Relaxed structures from a DFT study of an O vacancy near the interface of amorphous SiO2 on amorphous InGaZnO4

They can include metastable forms and reference structures, such as a clean host or a free molecule. Learned potentials proposed many of the starting structures, and made any amorphous part.

A periodic cell (Ga40In40O299Si70Zn40), relaxed in HSE06:
489
Lattice="11 11 0 -11 11 0 0 0 26.3236" pbc="T T T"
O -6.238 10.312 0.014
O -4.119 15.548 0.02
Si -1.692 10.067 0.096
Si 9.312 10.083 0.067
O -3.383 9.954 0.178
O 7.625 9.964 0.181
O -1.25 11.54 0.404
O 9.763 11.55 0.387
O -4.283 12.889 0.438
O 6.736 12.89 0.412
O 1.558 7.495 0.53
O 4.667 14.736 0.528
O 1.568 18.483 0.517
Zn -2.145 2.153 0.578
Zn 0.44 5.802 0.587
Zn -2.154 13.144 0.596
O -6.349 14.762 0.578
Zn 0.439 16.803 0.583
O 2.169 2.493 0.725
Ga -4.728 11.146 0.724
Ga 6.279 11.155 0.721
O 2.18 13.508 0.718
O -8.863 10.441 0.814
O 2.16 10.463 0.814
In -5.6 5.77 0.892
In 5.403 5.807 0.931
O -1.466 6.042 0.985
O -1.464 17.049 0.992
O -4.339 7.422 1.095
O 6.66 7.46 1.109
O -0.987 20.041 1.123
O -1.007 9.038 1.171
In -2.38 7.588 1.876
Ga 0.926 8.712 1.929
In -2.367 18.615 1.859
Ga 0.941 19.726 1.902
Zn 2.999 3.871 1.98
Zn 2.993 14.875 1.98
O -1.947 3.222 2.17
O 1.05 4.73 2.19
In -9.097 12.002 2.199
In 1.91 12.01 2.196
O -1.951 14.22 2.182
O 1.047 15.731 2.188
O -4.959 10.768 2.484
O 6.041 10.777 2.479
O 4.317 5.412 2.681
Zn -6.392 9.382 2.744
Zn 4.608 9.387 2.744
O 4.32 16.393 2.657
O -8.28 8.463 2.845
Ga -0.312 3.605 2.861
O 2.716 8.465 2.853
Ga -0.313 14.607 2.864
O -0.033 7.478 3.094
O 0.746 10.253 3.117
O -0.026 18.492 3.078
O 0.745 21.252 3.117
O -5.016 13.832 3.201
O 5.99 13.83 3.193
O 0.434 2 3.305
O 0.435 12.999 3.301
O -7.498 10.936 3.354
O 3.506 10.939 3.36
O -7.882 13.531 3.442
O 3.117 13.533 3.442
Zn -3.151 13.493 3.466
Zn 7.854 13.49 3.452
O -2.841 8.549 3.646
O 8.171 8.561 3.637
Zn 3.662 17.981 3.746
Zn 3.66 6.993 3.764
Ga -5.458 15.504 3.804
Ga 5.547 15.502 3.795
O -3.989 5.603 3.917
Zn 0.8 5.898 3.903
Zn -3.593 10.299 3.859
Zn 7.409 10.305 3.854
O -3.994 16.605 3.923
Zn 0.8 16.909 3.893
In -5.972 12.195 4.022
In 5.032 12.199 4.023
Ga -8.771 9.849 4.164
Ga 2.23 9.856 4.167
O -2.455 11.843 4.243
O 8.549 11.846 4.239
O -5.866 8.202 4.276
O 5.139 8.214 4.279
O -0.648 4.52 4.495
O -0.644 15.525 4.495
In -0.37 11.622 4.649
In -0.369 0.623 4.653
Zn -4.164 7.393 4.848
Zn 6.844 7.4 4.839
In -1.057 8.163 4.776
In -1.047 19.169 4.767
O 2.41 6.138 4.946
O 2.414 17.134 4.936
Ga -8.451 13.204 5.175
Ga 2.55 13.202 5.174
O -4.843 10.883 5.272
O 6.165 10.889 5.271
In -2.592 4.943 5.373
O -9.271 11.559 5.397
O 1.727 11.559 5.397
In -2.591 15.948 5.37
O -6.25 15.577 5.465
O 4.754 15.577 5.456
O -3.707 14.173 5.598
O 7.289 14.173 5.599
O -8.374 9.016 5.716
O 2.62 9.015 5.717
O -0.463 9.842 5.711
O -0.452 20.841 5.713
O -2.422 6.955 5.818
O -2.414 17.962 5.808
O -6.755 12.878 5.905
O 4.245 12.877 5.904
Zn -5.947 9.311 5.987
Zn 5.062 9.317 5.99
O 0.178 7.018 6.109
O 0.186 18.021 6.104
O -0.899 1.865 6.308
O 1.856 3.561 6.253
Zn -0.136 3.658 6.333
Ga 3.139 4.976 6.298
O -0.899 12.868 6.304
O 1.861 14.561 6.257
Zn -0.134 14.661 6.33
Ga 3.144 15.98 6.29
In -3.075 12.262 6.361
In 7.924 12.262 6.359
Ga 1.882 7.529 6.522
Ga 1.888 18.532 6.525
Ga -5.358 14.53 6.745
Ga 5.642 14.532 6.746
O -4.772 7.961 6.979
O 6.235 7.961 6.973
O -1.557 4.793 7.282
In -9.008 10.491 7.256
In 1.997 10.488 7.258
O -1.556 15.797 7.279
O 2.984 6.382 7.454
Ga -0.989 6.627 7.516
O -2.824 10.526 7.456
O 8.179 10.524 7.451
O 2.992 17.383 7.452
Ga -0.983 17.63 7.509
Zn -0.96 9.829 7.591
O -6.758 10.16 7.571
O 4.243 10.158 7.571
Ga -6.508 11.982 7.647
Ga 4.494 11.979 7.649
O -4.88 12.845 7.607
O 6.119 12.845 7.608
Zn -0.958 20.829 7.591
O -4.42 4.918 7.688
O -4.421 15.915 7.686
Ga -3.475 8.865 7.899
Ga 7.529 8.864 7.899
O -7.021 14.891 7.904
O 3.984 14.894 7.899
O 1.574 8.627 8.184
O -8.268 12.267 8.176
O 2.733 12.267 8.173
O 1.586 19.627 8.187
Zn -0.647 1.659 8.342
O -1.787 8.131 8.254
Zn -0.647 12.662 8.337
O -1.782 19.129 8.252
Zn -5.297 6.638 8.404
Zn 5.702 6.642 8.394
O 0.307 10.987 8.446
O -2.525 13.24 8.447
O 8.476 13.238 8.447
Ga 2.384 3.021 8.474
O -10.692 10.985 8.45
Ga 2.383 14.024 8.457
Ga -3.04 4.038 8.602
Ga -3.04 15.04 8.601
O 0.553 3.259 8.75
O 0.551 14.261 8.744
O 0.359 6.164 8.792
O 0.366 17.165 8.787
In 2.285 6.981 9.403
Ga -4.209 12.504 9.403
Ga 6.795 12.5 9.402
In 2.294 17.977 9.406
O -6.647 7.651 9.514
O 4.347 7.654 9.498
O -4.155 9.146 9.604
O 6.851 9.143 9.604
Ga -0.22 4.683 9.672
In -6.255 9.634 9.71
In 4.752 9.631 9.727
O -5.983 11.729 9.682
O 5.017 11.726 9.682
Ga -0.219 15.686 9.666
Zn -6.185 15.103 9.818
Zn 4.817 15.093 9.824
O -2.053 4.895 9.926
O -4.391 14.318 9.937
O 6.613 14.317 9.933
O -2.053 15.901 9.92
Zn 0.909 9.655 9.991
Zn 0.921 20.654 9.999
O -7.886 14.024 10.264
O 3.108 14.026 10.251
O -4.694 6.154 10.438
O -4.699 17.157 10.419
O 3.493 5.571 10.563
O 3.499 16.566 10.574
O 2.848 10.136 10.749
O -8.139 10.131 10.757
O -3.35 11.748 10.838
O 7.657 11.738 10.831
In -2.664 9.729 10.901
In 8.348 9.716 10.903
O -0.704 10.37 10.855
O 10.309 10.367 10.865
In -7.84 12.128 11.024
In 3.158 12.132 11.012
O 1.383 8.005 11.097
O 1.394 18.999 11.101
Ga -3.058 5.843 11.22
Ga -3.064 16.853 11.208
O 0.528 4.976 11.339
Ga -6.211 6.739 11.325
Ga 4.785 6.752 11.304
O 0.527 15.979 11.334
O -1.226 13.519 11.449
O -1.225 2.513 11.451
Zn 2.368 4.302 11.53
Zn 2.364 15.292 11.524
O -2.002 7.264 11.683
O -2.012 18.282 11.666
In -3.254 13.67 11.813
In 7.746 13.66 11.812
Ga -0.401 0.909 11.873
Ga -0.408 11.91 11.862
O 1.297 1.597 12.005
O 4.76 8.51 12.044
O 1.291 12.592 11.999
O -6.243 8.484 12.088
In 0.14 6.91 12.364
O -5.261 13.514 12.402
O 5.738 13.504 12.369
In 0.136 17.912 12.356
Zn -0.457 3.856 12.637
O -3.378 4.634 12.575
Zn -0.447 14.858 12.634
O -3.392 15.644 12.559
In -8.288 8.91 12.74
In 2.697 8.931 12.72
O -3.431 9.504 12.81
O 7.575 9.508 12.813
O 4.587 5.735 13.051
O -7.38 12.148 13.091
O 3.624 12.148 13.078
O 4.59 16.708 13.076
O 2.208 6.879 13.389
O 9.942 11.045 13.431
O -1.067 11.052 13.422
O 2.213 17.857 13.397
O 2.486 4.202 13.462
Zn -2.479 7.916 13.521
Ga -5.228 9.201 13.546
Ga 5.761 9.206 13.523
O 2.472 15.174 13.454
Zn -2.489 18.913 13.518
Si -5.877 12.554 13.589
Si 5.133 12.551 13.56
O -0.732 5.509 13.69
O -0.595 8.392 13.705
O 5.938 11.142 13.7
O -5.058 11.151 13.702
O -0.77 16.519 13.669
O -0.6 19.383 13.698
O -9.62 10.108 13.76
O 1.368 10.135 13.763
Zn -3.082 11.219 13.762
Zn 7.92 11.215 13.772
Si 3.151 5.654 13.896
In -5.043 15.232 13.868
In 5.991 15.234 13.903
Si 3.143 16.618 13.898
In 1.93 2.114 14.001
O -2.758 13.113 14.02
In 1.92 13.077 14
O 8.24 13.113 14.024
O -0.133 2.684 14.146
Si -0.163 9.883 14.155
O -0.129 13.7 14.153
Si -0.154 20.868 14.152
O -4.278 7.777 14.42
O 6.684 7.766 14.384
O -6.884 9.246 14.54
O 4.08 9.213 14.491
O -5.913 13.574 14.816
O 5.136 13.559 14.793
Si -1.513 2.547 14.992
Si -1.516 13.559 14.988
Si -1.187 5.453 15.241
Si -1.236 16.466 15.216
O -4.596 5.321 15.523
O 3.499 5.674 15.471
O -2.288 6.639 15.489
O -4.6 16.295 15.484
O 3.456 16.616 15.483
O -2.333 17.657 15.469
O -1.858 4.023 15.575
Si -3.937 6.741 15.643
O -1.893 15.033 15.555
Si -3.986 17.733 15.609
O -0.653 10.028 15.711
O -0.624 21.006 15.712
O 2.064 2.076 15.974
O 2.121 13.031 15.971
Si -6.915 9.747 16.096
Si 4.025 9.657 16.064
O 0.057 16.679 16.144
O -1.277 1.524 16.215
O 0.12 5.663 16.158
O -1.251 12.555 16.221
O 5.385 10.493 16.303
O -5.607 10.665 16.313
O 2.746 10.534 16.476
O -8.215 10.595 16.506
O 7.908 10.732 16.49
O -3.104 10.824 16.505
Si -1.493 11.022 16.665
Si 9.514 10.986 16.658
O -4.331 7.423 17.048
O 6.541 7.371 17.009
O 4.076 8.383 17.047
Si 3.627 16.112 17.017
Si 3.77 5.398 17.063
O -6.756 8.512 17.109
Si 2.474 12.007 17.129
Si -8.519 12.077 17.13
O 4.445 14.743 17.102
Si 6.508 11.101 17.264
Si -4.483 11.26 17.279
O -6.433 15.014 17.273
O 6.303 12.698 17.433
O -4.671 12.862 17.426
O 2.124 15.945 17.624
Si 0.608 16.501 17.636
O 2.261 5.243 17.701
Si 0.668 5.546 17.66
Si 5.09 7.336 17.77
Si -5.723 7.531 17.866
O 4.467 17.144 17.946
O 3.781 12.415 18.008
O -7.213 12.585 17.953
Si 4.977 13.496 17.953
Si -5.997 13.64 17.98
O 9.966 10.74 18.178
O -1.065 10.758 18.188
O -9.692 11.944 18.233
O 1.274 11.92 18.206
O 0.59 17.989 18.28
O 0.433 6.995 18.353
O -0.219 4.459 18.48
O -0.377 15.54 18.498
O 6.46 10.395 18.716
O -4.544 10.601 18.756
Si -0.044 0.688 19.044
Si -0.062 11.7 19.047
O 5.561 7.938 19.242
O -0.897 2.038 19.29
O -5.245 8.115 19.31
O -0.898 13.062 19.29
O 5.371 14.053 19.43
O -5.631 14.037 19.515
O 2.523 8.019 19.641
O 2.613 19.117 19.597
Si 1.18 18.372 19.716
Si -0.585 3.538 19.755
Si 1.056 7.346 19.785
Si 5.79 9.455 19.837
Si -0.644 14.571 19.763
Si -5.131 9.634 19.9
O 4.281 9.889 20.262
O -6.658 9.972 20.337
O 3.13 14.962 20.444
O 3.123 4.035 20.473
O -10.69 11.003 20.453
O 0.299 11.019 20.456
O 0.185 19.371 20.502
O 1.238 5.981 20.619
O 0.111 8.388 20.57
O 1.393 17.017 20.551
O 0.688 3.441 20.735
O -1.828 4.106 20.654
O 0.657 14.52 20.705
Si -6.306 14.827 20.728
Si 4.713 14.82 20.669
O -1.887 15.087 20.688
O 5.263 5.341 20.881
Si -7.656 8.822 20.862
Si 3.287 8.772 20.858
O 5.257 16.339 20.855
Si 1.759 4.552 21.136
Si 1.795 15.563 21.092
O 6.631 9.621 21.206
O -4.275 9.788 21.253
Si 0.628 20.699 21.329
Si 0.596 9.726 21.355
O -6.932 7.65 21.728
O 2.165 9.55 21.721
O -8.806 9.559 21.721
O 4.034 7.633 21.752
O 4.982 13.995 22.027
Si -5.976 6.393 22.056
Si 5.008 6.39 22.084
O -6.066 14.007 22.095
Si -2.156 3.958 22.233
Si -2.187 14.934 22.269
O -4.511 6.947 22.397
O 6.471 6.94 22.436
O -3.471 14 22.52
O 7.565 14.014 22.483
O 1.919 4.714 22.725
O -0.181 9.859 22.742
Si 6.737 10.298 22.693
O 1.937 15.724 22.685
O -0.162 20.783 22.712
O -2.095 8.044 22.823
Si -4.255 10.355 22.784
O 6.103 11.789 22.763
O -2.084 18.984 22.825
O -2.447 5.408 22.948
O 8.329 10.539 22.945
O -4.942 11.815 22.896
O -0.837 3.425 22.996
Si -4.894 13.411 23.023
Si 6.146 13.382 22.953
O -0.856 14.399 23.009
O -2.48 16.373 23.002
O -2.679 10.601 23.11
Si -3.129 6.87 23.183
Si -3.144 17.846 23.213
O 4.37 5.559 23.346
O 4.384 16.566 23.323
Si 9.423 9.44 23.356
Si -1.575 9.474 23.412
O -4.908 9.34 23.831
O 6.113 9.357 23.825
Si 2.926 5.057 23.921
Si 2.935 16.061 23.888
O 5.829 13.802 24.491
O -5.193 13.872 24.548
Si -0.43 3.455 24.565
Si -0.438 14.447 24.576
O 2.375 17.342 24.723
O 0.739 2.374 24.823
O 2.978 3.694 24.807
O 2.373 6.343 24.752
O -3.4 6.901 24.791
O 0.74 13.374 24.831
O 2.98 14.698 24.776
O -3.412 17.899 24.82
O -1.363 20.433 24.946
O -1.324 9.392 24.995
O -8.166 9.082 25.075
O 2.833 9.089 25.081
O -8.026 11.919 25.11
O 2.984 11.929 25.099
O -0.11 4.946 25.161
O -0.118 15.941 25.162
O -1.858 3.185 25.317
O -1.864 14.179 25.337
Si 2.245 2.365 25.432
Si 2.254 13.375 25.423
In -2.293 5.272 25.63
In -4.799 8.429 25.618
In 6.198 8.451 25.617
Si 2.759 7.585 25.722
In -2.302 16.262 25.651
Si 2.762 18.573 25.704
Si -7.84 10.477 25.883
Si 3.171 10.49 25.878
Si -5.043 14.21 26.119
Si 5.969 14.189 26.055
O -6.685 7.272 26.178
O 4.311 7.29 26.197
O -4.122 4.541 26.262
O 4.776 10.319 26.319
